Relaxed point defects in Ba2ThTaO6 (I4/m)

Each is one defect in a periodic cell, named by the atoms that it adds and removes. Nearby atoms may have rearranged, and its site needn't be the most stable one. Unless it was free, the lattice is the bulk crystal's, which may come from another functional.

One O vacancy (Ba12O35Ta6Th6, net moment 0.2 μB), relaxed in r2SCAN:
59
Lattice="9.1276 -3.0425 -4.343 3.0425 9.1276 -4.343 9.1276 3.0425 4.343" pbc="T T T"
Th 12.166 6.072 -8.569
Ba 9.082 6.103 -6.537
Ta 12.17 6.085 -4.641
O 10.573 1.232 -4.385
O 13.419 1.593 -4.379
Th 9.129 3.051 -4.356
O 10.953 4.42 -4.359
O 7.691 4.858 -4.389
O 13.834 4.867 -4.354
Ta 6.077 6.083 -4.358
O 10.5 7.29 -4.367
O 16.652 7.316 -4.361
O 7.304 7.692 -4.382
O 13.378 7.753 -4.361
Th 9.139 9.109 -4.356
O 7.328 1.598 -4.339
O 4.479 7.319 -4.316
O 19.487 7.69 -4.313
O 6.048 0.03 -2.324
O 12.183 0.038 -2.324
O 18.217 6.042 -2.322
O 6.136 6.053 -2.329
O 12.161 6.079 -2.262
Ba 9.152 0.038 -2.199
Ba 6.09 3.038 -2.164
Ba 18.238 3.013 -2.157
Ba 12.185 3.106 -2.233
Ba 3.017 6.043 -2.177
Ba 9.213 6.065 -2.224
Ba 15.137 6.091 -2.216
Ba 6.123 9.111 -2.197
Ba 12.17 9.089 -2.197
O 3.066 2.96 -2.037
O 15.231 3.044 -2.044
O 9.112 3.111 -2.019
O 9.187 9.136 -2.033
O 15.141 9.128 -2.04
Th 12.149 0.006 -0.023
O 1.79 1.44 0.014
O 7.899 1.438 -0.01
O 13.972 1.433 -0.019
O 4.653 1.789 0.028
O 10.741 1.839 -0.015
O 16.804 1.789 0.001
Ta 3.049 3.029 -0.011
Ta 15.21 3.041 -0.012
Ta 9.122 3.05 0.027
O 7.498 4.263 0.049
O 13.605 4.266 -0.034
O 10.335 4.665 0.048
Th 6.093 6.096 -0.025
Th 12.168 6.08 -0.026
O 7.921 7.505 -0.042
O 13.99 7.512 0.019
O 10.744 7.908 0.012
Ta 9.131 9.124 -0.007
O 9.126 3.024 2.074
Ba 6.116 3.038 2.191
Ba 12.122 3.053 2.172
